Relaxed point defects in TaSi4N7 (F-43m)

Each is one defect in a periodic cell, named by the atoms that it adds and removes. Nearby atoms may have rearranged, and its site needn't be the most stable one. Unless it was free, the lattice is the bulk crystal's, which may come from another functional.

One N vacancy (N41Si24Ta6, charge -3), loosely relaxed in r2SCAN:
71
Lattice="8.1596 4.0798 -4.0798 4.0798 -8.1596 -4.0798 -4.0798 -4.0798 -8.1596" pbc="T T T"
Si 5.058 -3.114 -13.241
N 6.083 -4.09 -12.25
N 4.098 -2.115 -12.257
Ta 4.088 -8.214 -12.245
N 6.175 -8.177 -12.228
N 2.007 -8.145 -12.234
N 8.16 -6.154 -12.209
N 4.09 -6.079 -12.236
Si 0.983 -9.133 -11.255
Si 7.191 -7.183 -11.253
Si 5.065 -5.058 -11.269
Si 3.119 -3.076 -11.277
N -0.005 -8.142 -10.253
N 4.083 -4.084 -10.25
N 6.125 -6.119 -10.194
N 2.037 -2.05 -10.191
N 2.015 -10.116 -10.126
N 4.081 -8.143 -10.144
N -0.074 -4.096 -10.126
N 8.162 -4.065 -10.149
N 4.097 0.018 -10.126
Si 3.119 -0.964 -9.165
Si 3.092 -9.117 -9.13
Si 5.064 -7.176 -9.131
Si 7.2 -5.054 -9.14
Si -1.236 -5 -9.073
Si 0.925 -3.108 -9.132
Si 9.198 -3.129 -9.112
Si 5.058 1.001 -9.127
Ta 0.005 -8.105 -8.165
N 4.082 -6.162 -8.156
N 8.171 -6.07 -8.153
N -0.075 -6.041 -8.17
Ta -3.532 -4.085 -8.157
N 1.966 -4.079 -8.162
Ta 4.073 -4.078 -8.162
N 6.172 -4.085 -8.156
N 10.206 -4.078 -8.163
N 8.162 -2.092 -8.175
N 4.082 -1.991 -8.158
N 6.082 0.01 -8.151
N 2.092 -8.12 -8.148
N -0.073 -2.115 -8.143
Si 0.927 -5.054 -7.188
Si 9.204 -5.028 -7.213
Si -1.235 -3.168 -7.241
Si 7.2 -3.101 -7.186
Si 5.065 -0.972 -7.183
Si 3.121 -7.186 -7.145
N 4.109 -8.164 -6.189
N -0.077 -4.073 -6.2
N 8.17 -4.089 -6.171
N 4.089 -0.006 -6.161
N 2.037 -6.111 -6.13
N 4.082 -4.083 -6.079
N 6.125 -2.047 -6.122
N 8.159 -0.031 -6.087
Si 3.121 -5.096 -5.055
Si 5.064 -3.109 -5.064
Si 7.19 -0.987 -5.058
N 4.11 -6.052 -4.078
Ta 0.005 -4.077 -4.136
N 2.091 -4.094 -4.12
N 4.081 -2.096 -4.097
N -0.004 -1.988 -4.1
N 2.007 -0.006 -4.095
N 6.175 -0.013 -4.064
Ta 4.086 0.004 -4.027
Si 3.092 -3.112 -3.124
Si 0.983 -0.986 -3.108
N 2.014 -2.116 -2.126

One N vacancy (N41Si24Ta6, charge +1), loosely relaxed in r2SCAN:
71
Lattice="8.1596 4.0798 -4.0798 4.0798 -8.1596 -4.0798 -4.0798 -4.0798 -8.1596" pbc="T T T"
Si 5.075 -3.089 -13.219
N 6.174 -8.159 -12.264
N 8.162 -6.175 -12.256
Ta 8.161 -4.101 -12.258
N 2.001 -8.164 -12.245
Ta 4.074 -8.141 -12.228
N 4.08 -6.069 -12.241
N 6.081 -4.08 -12.244
N 4.111 -2.053 -12.231
Si 0.999 -9.151 -11.263
Si 7.179 -7.183 -11.27
Si 5.065 -5.059 -11.263
Si 3.112 -3.094 -11.257
N 0.022 -8.167 -10.25
N 2.052 -10.221 -10.218
N 4.094 -8.166 -10.157
N 6.121 -6.122 -10.207
N 4.091 -4.073 -10.25
N 8.155 -4.087 -10.162
N 2.043 -2.034 -10.207
N 4.112 -0.011 -10.189
N -0.015 -4.059 -10.15
Si 9.088 -3.07 -9.171
Si 5.074 0.978 -9.151
Si 3.119 -9.152 -9.148
Si 5.066 -7.179 -9.142
Si 7.174 -5.062 -9.146
Si -0.961 -5.018 -9.096
Si 0.991 -3.1 -9.14
Si 3.112 -0.983 -9.147
N 2.101 -8.178 -8.154
N 4.085 -6.169 -8.16
N 8.152 -6.077 -8.168
N 2.002 -4.079 -8.161
Ta 4.096 -4.079 -8.163
N 6.168 -4.078 -8.162
N 10.099 -4.08 -8.161
Ta 12.011 -4.079 -8.163
N -0.014 -2.09 -8.18
N 8.155 -2.079 -8.153
N 4.091 -1.992 -8.168
N 6.082 0.004 -8.16
N -0.01 -6.074 -8.139
Ta 8.161 0.017 -8.139
Si 3.111 -7.182 -7.183
Si 0.994 -5.059 -7.182
Si 9.087 -5.09 -7.152
Si -0.961 -3.145 -7.222
Si 7.174 -3.095 -7.178
Si 5.065 -0.978 -7.182
N -0.011 -4.102 -6.167
N 8.152 -4.074 -6.164
N 4.08 0 -6.171
N 4.108 -8.153 -6.138
N 2.045 -6.126 -6.116
N 4.085 -4.081 -6.072
N 6.121 -2.034 -6.119
N 8.161 0.016 -6.065
Si 3.111 -5.058 -5.059
Si 5.067 -3.099 -5.062
Si 7.179 -0.971 -5.058
N 4.108 -6.104 -4.088
N 2.102 -4.088 -4.063
N 4.094 -2.084 -4.075
N 0.022 -1.991 -4.074
N 2.001 0.004 -4.078
Ta 4.074 -0.014 -4.1
N 6.174 0.022 -4.082
Si 3.119 -3.093 -3.089
Si 0.999 -0.978 -3.09
N 2.052 -2.022 -2.02

One N vacancy (N41Si24Ta6, charge -1), loosely relaxed in r2SCAN:
71
Lattice="8.1596 4.0798 -4.0798 4.0798 -8.1596 -4.0798 -4.0798 -4.0798 -8.1596" pbc="T T T"
Si 5.06 -3.124 -13.247
Ta 4.073 -8.186 -12.252
N 6.077 -4.104 -12.256
N 6.168 -8.181 -12.241
N 2.002 -8.135 -12.233
N 8.143 -6.161 -12.219
N 4.079 -6.08 -12.236
N 4.143 -2.096 -12.219
Si 7.176 -7.19 -11.254
Si 5.061 -5.068 -11.264
Si 3.116 -3.087 -11.26
Si 0.987 -9.122 -11.245
N -0.01 -8.151 -10.252
N 4.081 -8.144 -10.154
N 6.125 -6.12 -10.198
N 4.086 -4.085 -10.245
N 2.038 -2.05 -10.19
N 2.014 -10.116 -10.121
N -0.1 -4.077 -10.13
N 8.179 -4.072 -10.145
N 4.142 -0.021 -10.145
Si 3.117 -0.98 -9.154
Si 3.096 -9.109 -9.127
Si 5.063 -7.173 -9.143
Si 7.196 -5.055 -9.138
Si -1.173 -5.048 -9.126
Si 0.918 -3.108 -9.132
Si 9.211 -3.127 -9.114
Si 5.059 1.006 -9.116
N 4.089 -6.157 -8.159
N -0.104 -6.051 -8.152
N 8.185 -6.063 -8.159
Ta -3.666 -4.083 -8.159
N 1.956 -4.08 -8.16
Ta 4.074 -4.077 -8.164
N 6.17 -4.08 -8.161
N 10.256 -4.078 -8.163
N -0.1 -2.111 -8.161
N 8.179 -2.097 -8.169
N 4.087 -1.996 -8.156
Ta -0.009 -8.132 -8.148
N 2.087 -8.122 -8.139
N 6.078 0.016 -8.136
Si 3.121 -7.169 -7.158
Si 0.918 -5.054 -7.187
Si 9.213 -5.03 -7.211
Si -1.175 -3.117 -7.192
Si 7.196 -3.103 -7.186
Si 5.061 -0.975 -7.173
N 4.154 -8.127 -6.173
N -0.104 -4.09 -6.19
N 8.185 -4.084 -6.178
N 4.079 -0.005 -6.16
N 2.038 -6.11 -6.131
N 4.089 -4.082 -6.084
N 6.124 -2.043 -6.123
N 8.143 -0.021 -6.079
Si 3.122 -5.083 -5.073
Si 5.064 -3.099 -5.068
Si 7.176 -0.987 -5.051
N 4.155 -6.068 -4.114
Ta -0.008 -4.093 -4.108
N 2.088 -4.103 -4.12
N 4.081 -2.087 -4.097
N -0.009 -1.989 -4.091
N 2.001 -0.008 -4.106
Ta 4.073 0.011 -4.055
N 6.168 0.001 -4.06
Si 3.096 -3.114 -3.131
Si 0.986 -0.996 -3.119
N 2.015 -2.119 -2.125

One N vacancy (N41Si24Ta6, charge -2, atomic moments summing to 0.6 μB), loosely relaxed in r2SCAN:
71
Lattice="8.1596 4.0798 -4.0798 4.0798 -8.1596 -4.0798 -4.0798 -4.0798 -8.1596" pbc="T T T"
Si 5.06 -3.124 -13.248
N 6.083 -4.104 -12.258
Ta 4.08 -8.2 -12.25
N 6.17 -8.178 -12.233
N 2.008 -8.133 -12.229
N 8.152 -6.154 -12.207
N 4.084 -6.08 -12.236
N 4.124 -2.116 -12.246
Si 7.181 -7.186 -11.252
Si 5.063 -5.063 -11.267
Si 3.12 -3.076 -11.274
Si 0.985 -9.122 -11.246
N -0.004 -8.138 -10.249
N 6.123 -6.119 -10.195
N 4.084 -4.083 -10.248
N 2.037 -2.049 -10.192
N 2.018 -10.114 -10.122
N 4.081 -8.143 -10.149
N -0.086 -4.087 -10.126
N 8.165 -4.066 -10.148
N 4.122 0.008 -10.124
Si 3.12 -0.966 -9.165
Si 3.094 -9.112 -9.127
Si 5.063 -7.174 -9.136
Si 7.196 -5.054 -9.139
Si -1.205 -5.023 -9.099
Si 0.924 -3.107 -9.134
Si 9.203 -3.129 -9.113
Si 5.06 1.008 -9.116
Ta -0.002 -8.12 -8.152
N 4.087 -6.159 -8.154
N 8.172 -6.069 -8.154
N -0.09 -6.044 -8.162
Ta -3.586 -4.082 -8.158
N 1.96 -4.08 -8.161
Ta 4.069 -4.077 -8.164
N 6.169 -4.082 -8.16
N 10.219 -4.078 -8.163
N -0.086 -2.115 -8.152
N 8.164 -2.093 -8.175
N 4.084 -1.992 -8.158
N 2.089 -8.12 -8.144
N 6.083 0.017 -8.137
Si 0.923 -5.055 -7.186
Si 9.207 -5.028 -7.213
Si -1.205 -3.143 -7.217
Si 7.195 -3.102 -7.186
Si 5.063 -0.974 -7.178
Si 3.124 -7.182 -7.146
N 4.135 -8.154 -6.191
N -0.091 -4.081 -6.197
N 8.171 -4.088 -6.172
N 4.083 -0.005 -6.161
N 2.037 -6.111 -6.129
N 4.086 -4.085 -6.082
N 6.123 -2.046 -6.122
N 8.152 -0.032 -6.086
Si 3.123 -5.095 -5.059
Si 5.063 -3.104 -5.066
Si 7.181 -0.989 -5.055
N 4.135 -6.049 -4.088
Ta -0.002 -4.089 -4.122
N 2.089 -4.097 -4.122
N 4.081 -2.092 -4.097
N -0.004 -1.993 -4.103
N 2.008 -0.013 -4.108
N 6.17 -0.008 -4.062
Ta 4.08 0.009 -4.041
Si 3.094 -3.114 -3.129
Si 0.985 -0.996 -3.119
N 2.018 -2.12 -2.127

One Ta vacancy (N42Si24Ta5, charge -5), relaxed in r2SCAN:
71
Lattice="8.1596 4.0798 -4.0798 4.0798 -8.1596 -4.0798 -4.0798 -4.0798 -8.1596" pbc="T T T"
Si 5.039 -3.088 -13.205
N 6.094 -4.109 -12.264
N 4.075 -2.195 -12.25
Ta 4.076 -8.181 -12.243
N 6.144 -8.166 -12.204
N 2.014 -8.117 -12.21
N 4.088 -6.059 -12.243
N 8.189 -6.144 -12.2
Si 0.956 -9.154 -11.276
Si 7.189 -7.177 -11.276
Si 5.06 -5.039 -11.268
Si 3.121 -3.087 -11.29
N 2.051 -10.185 -10.188
N 0.009 -8.133 -10.231
N 6.119 -6.119 -10.199
N 0.033 -4.101 -10.178
N 4.06 -4.111 -10.229
N 8.112 -4.053 -10.171
N 2.024 -2.051 -10.193
N 4.066 -8.15 -10.134
N 4.071 0.013 -10.047
Si 3.119 -0.951 -9.157
Si 5.039 0.963 -9.153
Si 3.088 -9.143 -9.127
Si 5.054 -7.184 -9.124
Si 7.19 -5.055 -9.143
Si -1 -5.043 -9.118
Si 0.972 -3.095 -9.147
Si 9.143 -3.121 -9.121
Ta 0.009 -8.151 -8.171
N 2.072 -8.141 -8.181
N 0.032 -6.084 -8.179
N 4.07 -6.146 -8.178
N -1.889 -4.067 -8.177
N 1.98 -4.079 -8.163
Ta 4.06 -4.083 -8.158
N 6.169 -4.088 -8.155
N 10.042 -4.078 -8.162
N 8.112 -2.071 -8.187
N 8.12 -6.101 -8.144
N 0.031 -2.064 -8.142
N 4.062 -2.013 -8.137
N 6.094 0.02 -8.135
Si 3.125 -7.207 -7.157
Si 0.97 -5.068 -7.175
Si 9.153 -5.038 -7.205
Si -1.001 -3.126 -7.201
Si 7.189 -3.101 -7.188
Si 5.06 -0.975 -7.205
N 4.094 -8.161 -6.271
N 0.031 -4.064 -6.159
N 4.088 -0.001 -6.184
N 2.028 -6.112 -6.131
N 4.067 -4.058 -6.096
N 8.119 -4.101 -6.142
N 6.119 -2.043 -6.124
N 8.19 -0.041 -6.099
Si 5.053 -3.117 -5.058
Si 7.19 -0.966 -5.067
Si 3.124 -5.084 -5.037
N 4.095 -5.971 -4.086
Ta 0.009 -4.071 -4.092
N 2.071 -4.062 -4.1
N 4.067 -2.108 -4.089
N 0.01 -2.012 -4.113
N 2.015 -0.032 -4.125
Ta 4.077 0 -4.062
N 6.145 -0.039 -4.077
Si 3.088 -3.117 -3.098
Si 0.956 -0.968 -3.09
N 2.051 -2.055 -2.057

One Ta vacancy (N42Si24Ta5, charge -4, atomic moments summing to 0.7 μB), relaxed in r2SCAN:
71
Lattice="8.1596 4.0798 -4.0798 4.0798 -8.1596 -4.0798 -4.0798 -4.0798 -8.1596" pbc="T T T"
Si 5.04 -3.089 -13.207
N 6.09 -4.1 -12.256
N 4.065 -2.191 -12.251
Ta 4.084 -8.183 -12.235
N 6.148 -8.167 -12.204
N 2.011 -8.134 -12.219
N 4.088 -6.062 -12.24
N 8.187 -6.145 -12.207
Si 0.96 -9.156 -11.275
Si 7.192 -7.176 -11.273
Si 5.06 -5.043 -11.265
Si 3.115 -3.094 -11.282
N 2.049 -10.187 -10.19
N 0.004 -8.145 -10.237
N 6.121 -6.121 -10.199
N 0.032 -4.103 -10.179
N 4.064 -4.108 -10.229
N 8.128 -4.06 -10.169
N 2.027 -2.053 -10.19
N 4.07 -8.152 -10.133
N 4.063 0.012 -10.051
Si 5.04 0.965 -9.153
Si 3.088 -9.143 -9.13
Si 5.057 -7.183 -9.124
Si 7.189 -5.058 -9.143
Si -1.002 -5.039 -9.117
Si 0.969 -3.097 -9.147
Si 9.14 -3.107 -9.135
Si 3.115 -0.96 -9.149
Ta 0.007 -8.148 -8.175
N 2.071 -8.141 -8.182
N 0.03 -6.087 -8.182
N 4.074 -6.146 -8.176
N 8.137 -6.095 -8.152
N -1.896 -4.067 -8.176
N 1.981 -4.079 -8.164
Ta 4.062 -4.081 -8.162
N 6.175 -4.086 -8.157
N 10.047 -4.076 -8.164
N 8.128 -2.074 -8.181
N 0.031 -2.064 -8.142
N 4.064 -2.013 -8.136
N 6.091 0.013 -8.144
Si 3.115 -7.194 -7.169
Si 0.967 -5.064 -7.18
Si 9.149 -5.051 -7.192
Si -1.002 -3.126 -7.204
Si 7.188 -3.1 -7.185
Si 5.061 -0.978 -7.201
N 4.078 -8.156 -6.266
N 0.031 -4.061 -6.157
N 4.088 -0.003 -6.181
N 2.027 -6.108 -6.135
N 4.072 -4.063 -6.096
N 8.136 -4.092 -6.147
N 6.12 -2.044 -6.122
N 8.188 -0.036 -6.097
Si 5.057 -3.118 -5.059
Si 7.192 -0.97 -5.067
Si 3.114 -5.073 -5.049
N 4.077 -5.978 -4.086
Ta 0.006 -4.068 -4.095
N 2.071 -4.061 -4.101
N 4.07 -2.109 -4.089
N 0.005 -2.006 -4.099
N 2.012 -0.024 -4.109
Ta 4.084 -0.008 -4.061
N 6.148 -0.039 -4.076
Si 3.087 -3.113 -3.099
Si 0.96 -0.967 -3.087
N 2.049 -2.053 -2.055

One Si vacancy (N42Si23Ta6, charge -4), relaxed in r2SCAN:
71
Lattice="8.1596 4.0798 -4.0798 4.0798 -8.1596 -4.0798 -4.0798 -4.0798 -8.1596" pbc="T T T"
Si 5.062 -3.109 -13.211
N 1.972 -8.175 -12.252
N 6.183 -8.165 -12.268
N 8.155 -6.19 -12.252
Ta 0.03 -12.199 -12.212
N 4.073 -6.064 -12.248
N 6.049 -4.064 -12.223
N 4.062 -2.084 -12.248
Ta 4.062 -8.174 -12.083
Si 7.171 -7.179 -11.281
Si 5.065 -5.055 -11.278
Si 3.096 -3.1 -11.274
Si 1.014 -9.173 -11.222
N 1.934 -10.308 -10.307
N 0.006 -8.166 -10.261
N 4.207 -8.056 -10.261
N 6.137 -6.101 -10.196
N 0.007 -4.096 -10.161
N 4.056 -4.091 -10.245
N 2.032 -2.055 -10.209
N 4.074 -0.032 -10.154
N 8.138 -4.067 -10.127
Si 5.094 1.012 -9.174
Si 5.049 -7.197 -9.139
Si -0.978 -5.078 -9.134
Si 7.174 -5.048 -9.148
Si 0.964 -3.103 -9.136
Si 9.129 -3.088 -9.127
Si 3.089 -0.985 -9.149
Ta 0.157 -8.176 -8.166
N 4.083 -6.171 -8.155
N -0.009 -6.054 -8.153
N 8.163 -6.078 -8.174
N -1.989 -4.089 -8.191
N 1.989 -4.083 -8.162
Ta 4.085 -4.094 -8.163
N 10.169 -4.096 -8.182
N -0.014 -2.112 -8.171
N 8.16 -2.101 -8.156
N 4.07 -2.003 -8.164
N 6.049 -0.009 -8.171
N 6.148 -4.09 -8.145
N 1.974 -8.044 -8.026
Si 3.101 -7.196 -7.179
Si 0.964 -5.062 -7.17
Si 9.134 -5.043 -7.185
Si 7.213 -3.102 -7.183
Si 5.063 -0.983 -7.198
Si -1.015 -3.069 -7.147
N 4.1 -8.144 -6.164
N -0.011 -4.079 -6.184
N 8.158 -4.097 -6.192
N 4.069 -0.015 -6.176
N 2.041 -6.093 -6.1
N 4.062 -4.075 -6.074
N 6.112 -2.046 -6.125
N 8.154 -0.006 -6.06
Si 3.078 -5.055 -5.051
Si 5.062 -3.115 -5.059
Si 7.196 -0.993 -5.077
N 4.068 -6.067 -4.102
N 2.103 -4.09 -4.067
Ta -0.014 -3.914 -4.09
N 4.077 -2.092 -4.084
N 2.005 0.012 -4.069
Ta 4.076 -0.001 -4.087
N 6.165 -0.011 -4.091
N 0.124 -2.093 -3.966
Si 3.097 -3.114 -3.088
Si 0.97 -0.976 -3.104
N 2.063 -2.039 -2.022

One interstitial N atom (N43Si24Ta6, charge +1), loosely relaxed in r2SCAN:
73
Lattice="8.1596 4.0798 -4.0798 4.0798 -8.1596 -4.0798 -4.0798 -4.0798 -8.1596" pbc="T T T"
Si 5.071 -3.114 -13.232
N 6.151 -8.175 -12.273
N 4.091 -6.101 -12.252
Ta 8.134 -4.093 -12.253
N 2.042 -8.207 -12.166
N 8.154 -6.177 -12.242
N 6.072 -4.101 -12.245
N 4.094 -2.093 -12.247
Ta 4.083 -8.174 -12.084
Si 7.172 -7.196 -11.276
Si 5.069 -5.082 -11.261
Si 3.121 -3.108 -11.265
Si 0.965 -9.155 -11.233
N 2.032 -10.211 -10.183
N -0.005 -8.154 -10.24
N 6.117 -6.149 -10.197
N -0.007 -4.13 -10.17
N 4.112 -4.089 -10.239
N 2.037 -2.068 -10.205
N 4.082 -0.019 -10.153
N 4.084 -8.186 -10.106
N 8.105 -4.089 -10.124
Si 0.942 -3.12 -9.173
Si 3.098 -1.002 -9.154
Si 3.063 -9.151 -9.102
Si 5.085 -7.196 -9.103
Si 7.226 -5.156 -9.136
Si -0.995 -5.075 -9.138
Si 9.132 -3.127 -9.142
Si 5.056 0.961 -9.137
N 4.087 -6.177 -8.163
N 8.193 -6.168 -8.191
Ta -4.064 -4.081 -8.154
N -2.002 -4.076 -8.162
N 1.941 -4.119 -8.175
Ta 3.912 -4.096 -8.165
N 0.006 -2.096 -8.174
N 4.09 -2.024 -8.175
N 8.191 -2.046 -8.205
N 6.071 -0.008 -8.154
N 2.068 -8.155 -8.14
N -0.04 -6.091 -8.136
N 10.123 -4.081 -8.113
N 6.238 -4.198 -7.968
Si 3.097 -7.179 -7.172
Si 0.928 -5.088 -7.153
Si 9.135 -5.149 -7.231
Si -0.987 -3.095 -7.185
Si 7.206 -2.944 -7.217
Si 5.047 -0.985 -7.182
N 6.466 -4.669 -6.472
N 4.07 -8.161 -6.153
N 7.961 -4.195 -6.241
N -0.011 -4.065 -6.163
N 4.047 -0.028 -6.184
N 2.017 -6.141 -6.116
N 3.994 -4.124 -6.124
N 6.14 -1.995 -6.144
N 8.159 -0.012 -6.072
Si 5.209 -3.303 -5.216
Si 7.18 -0.985 -5.052
Si 3.06 -5.073 -5.049
N 4.179 -2.185 -4.173
N 4.057 -6.07 -4.066
N 2.076 -4.064 -4.078
Ta 0.002 -4.019 -4.069
N -0.017 -1.982 -4.054
Ta 4.106 -0.153 -4.107
N 2.01 -0.037 -4.07
N 6.184 -0.021 -4.057
Si 3.139 -3.097 -3.141
Si 0.981 -0.978 -3.079
N 2.05 -2.049 -2.052

One interstitial N atom (N43Si24Ta6, charge +3), loosely relaxed in r2SCAN:
73
Lattice="8.1596 4.0798 -4.0798 4.0798 -8.1596 -4.0798 -4.0798 -4.0798 -8.1596" pbc="T T T"
Si 5.055 -3.103 -13.217
N 2.002 -8.179 -12.251
N 6.14 -8.181 -12.271
N 4.06 -6.101 -12.273
N 6.07 -4.102 -12.253
N 8.144 -6.173 -12.248
N 4.088 -2.093 -12.224
Ta 4.058 -8.182 -12.066
Si 0.979 -9.166 -11.272
Si 7.16 -7.19 -11.286
Si 5.049 -5.078 -11.286
Si 3.125 -3.11 -11.244
N 0.008 -8.168 -10.268
N 2.038 -10.203 -10.195
N 6.108 -6.131 -10.214
N -0.009 -4.089 -10.163
N 4.106 -4.105 -10.222
N 8.162 -4.073 -10.165
N 2.052 -2.052 -10.192
N 4.089 -0.021 -10.151
N 4.069 -8.159 -10.111
Si 7.188 -5.05 -9.275
Si 0.944 -3.094 -9.151
Si 3.064 -9.151 -9.107
Si 5.065 -7.168 -9.105
Si -0.98 -5.081 -9.14
Si 9.143 -3.099 -9.147
Si 3.126 -1.001 -9.134
Si 5.055 0.972 -9.141
Ta -0.013 -8.179 -8.243
N -0.015 -6.094 -8.159
Ta -3.994 -4.086 -8.158
N -1.977 -4.082 -8.163
N 1.94 -4.092 -8.152
N 10.163 -4.073 -8.17
N -0.009 -2.081 -8.156
N 8.162 -2.081 -8.174
N 2.068 -8.163 -8.146
N 4.068 -6.165 -8.143
Ta 3.891 -4.113 -8.133
N 4.106 -2.024 -8.139
N 6.071 0.009 -8.142
N 7.943 -5.967 -7.942
N 6.274 -4.302 -7.944
Si 3.084 -7.194 -7.161
Si 0.929 -5.093 -7.151
Si 9.276 -5.05 -7.194
Si -0.98 -3.104 -7.165
Si 7.187 -2.97 -7.196
Si 5.049 -0.958 -7.166
N 6.942 -5.309 -6.936
N 7.943 -4.302 -6.278
N 4.071 -8.167 -6.152
N -0.015 -4.085 -6.151
N 2.026 -6.128 -6.117
N 4.07 -4.103 -6.08
N 6.109 -2.03 -6.115
N 4.059 0.028 -6.144
N 8.144 0.003 -6.072
Si 3.084 -5.084 -5.051
Si 5.066 -3.14 -5.078
Si 7.16 -0.959 -5.054
N 4.071 -6.092 -4.077
N 2.068 -4.1 -4.082
Ta -0.013 -4.002 -4.067
N 4.069 -2.135 -4.087
N 0.008 -1.976 -4.076
Ta 4.058 -0.18 -4.062
N 2.002 0.006 -4.066
N 6.139 0.026 -4.064
Si 3.064 -3.138 -3.094
Si 0.979 -0.972 -3.078
N 2.037 -2.05 -2.042

One interstitial N atom (N43Si24Ta6, charge -1), loosely relaxed in r2SCAN:
73
Lattice="8.1596 4.0798 -4.0798 4.0798 -8.1596 -4.0798 -4.0798 -4.0798 -8.1596" pbc="T T T"
Si 5.053 -3.094 -13.227
N 6.166 -8.209 -12.254
N 8.125 -6.206 -12.259
N 4.095 -6.086 -12.262
N 6.073 -4.083 -12.271
N 2.005 -8.153 -12.224
Ta 4.103 -8.174 -12.151
Ta 8.155 -4.118 -12.242
N 4.08 -2.098 -12.227
Ta 4.079 -0.007 -12.234
Si 0.99 -9.147 -11.264
Si 7.164 -7.225 -11.274
Si 5.085 -5.079 -11.29
Si 3.118 -3.124 -11.24
N 0.002 -8.176 -10.255
N 6.145 -6.133 -10.272
N 4.123 -4.105 -10.252
N 2.053 -10.219 -10.211
N 8.197 -4.106 -10.163
N 2.061 -2.063 -10.189
N 4.097 -0.022 -10.156
N 4.137 -8.135 -10.122
N 0.019 -4.081 -10.14
Si 3.138 -9.154 -9.161
Si 7.206 -5.116 -9.164
Si -0.96 -5.077 -9.15
Si 0.998 -3.11 -9.113
Si 9.132 -3.11 -9.122
Si 3.128 -1.02 -9.132
Si 5.064 0.969 -9.137
Si 5.054 -7.008 -9.025
N 3.692 -6.263 -8.279
N 0.01 -6.103 -8.167
N 8.242 -6.092 -8.193
Ta 4.121 -4.187 -8.16
N -1.991 -4.108 -8.176
N 6.305 -3.937 -8.237
N 4.108 -2.008 -8.161
N 2.033 -8.336 -8.144
N 1.991 -4.084 -8.13
N 10.16 -4.076 -8.14
N -0.005 -2.1 -8.141
N 8.189 -2.076 -8.134
N 6.088 0.008 -8.149
N 5.707 -5.297 -7.848
Si 2.979 -7.279 -7.177
Si 0.988 -5.085 -7.184
Si 9.16 -5.078 -7.166
Si -0.988 -3.127 -7.188
Si 5.067 -1.001 -7.188
Si 7.279 -3.057 -7.091
N 4.041 -8.189 -6.174
N -0.019 -4.118 -6.17
N 4.083 -0.022 -6.167
N 2.012 -6.152 -6.096
N 8.181 -4.121 -6.14
N 6.137 -2.038 -6.097
N 8.144 0.008 -6.073
N 4.053 -4.043 -6.038
Si 3.106 -5.073 -5.067
Si 5.057 -3.099 -5.043
Si 7.178 -0.975 -5.044
N 4.094 -6.086 -4.084
Ta 0.011 -4.066 -4.087
N 2.089 -4.104 -4.068
N 4.078 -2.082 -4.058
N 0.061 -1.997 -4.11
Ta 4.074 0.006 -4.081
N 6.177 -0.018 -4.052
N 1.998 0.066 -4.043
Si 3.099 -3.112 -3.1
Si 0.992 -0.956 -3.109
N 2.04 -2.039 -2.047

One interstitial N atom (N43Si24Ta6, charge -3), loosely relaxed in r2SCAN:
73
Lattice="8.1596 4.0798 -4.0798 4.0798 -8.1596 -4.0798 -4.0798 -4.0798 -8.1596" pbc="T T T"
Si 5.03 -3.097 -13.196
N 6.163 -8.157 -12.279
N 8.161 -6.153 -12.276
N 4.065 -6.066 -12.262
N 2 -8.149 -12.236
N 6.05 -4.059 -12.239
Ta 8.12 -4.075 -12.154
N 4.041 -2.062 -12.242
Ta 4.08 -8.121 -12.145
Si 0.967 -9.106 -11.252
Si 7.146 -7.145 -11.294
Si 5.049 -5.066 -11.263
Si 3.045 -3.1 -11.276
N 6.097 -6.104 -10.359
N 4.068 -4.061 -10.263
N 2.022 -10.187 -10.207
N -0.023 -8.156 -10.235
N 2.074 -2.017 -10.158
N 4.078 -8.133 -10.115
N -0.018 -4.057 -10.129
N 8.139 -4.095 -10.116
N 4.092 -0.015 -10.147
Si 3.059 -9.107 -9.136
Si -1 -5.041 -9.145
Si 0.972 -3.076 -9.137
Si 9.112 -3.072 -9.135
Si 3.119 -1.001 -9.115
Si 5.061 0.977 -9.138
Si 5.251 -7.221 -8.976
Si 7.226 -5.25 -8.975
N 8.752 -5.984 -8.34
N 2.048 -8.128 -8.158
N 4.019 -6.162 -8.172
N 1.982 -4.056 -8.156
Ta 4.132 -4.123 -8.19
N 6.159 -4.02 -8.179
N 8.123 -2.073 -8.157
N 6.039 -0.034 -8.162
N 6.577 -6.575 -8.103
N -0.03 -6.054 -8.146
N -1.997 -4.054 -8.15
N 10.224 -3.862 -8.095
N 0 -2.065 -8.145
N 4.066 -2.002 -8.127
Ta 8.122 -0.005 -8.134
Si 3.082 -7.169 -7.186
Si 0.972 -5.033 -7.191
Si 9.266 -4.961 -7.156
Si -0.978 -3.075 -7.178
Si 7.166 -3.103 -7.167
Si 5.022 -0.978 -7.153
N 4.073 -8.171 -6.186
N -0.013 -4.066 -6.162
N 8.164 -4.081 -6.175
N 4.049 0.039 -6.191
N 2.02 -6.094 -6.12
N 4.072 -4.059 -6.061
N 6.102 -2.029 -6.107
N 8.132 -0.002 -6.052
Si 3.086 -5.026 -5.057
Si 5.039 -3.068 -5.031
Si 7.124 -0.968 -5.03
N 1.905 -0.584 -4.273
Ta 4.078 -8.127 -4.076
N 4.096 -6.034 -4.096
N 2.056 -4.062 -4.066
Ta 3.898 0.184 -4.078
N -0.228 -2.059 -4.015
N 4.101 -2.075 -4.041
N 6.136 -0.029 -4.047
Si 3.099 -3.066 -3.099
Si 0.885 -1.114 -3.101
N 2.001 -2.066 -1.995
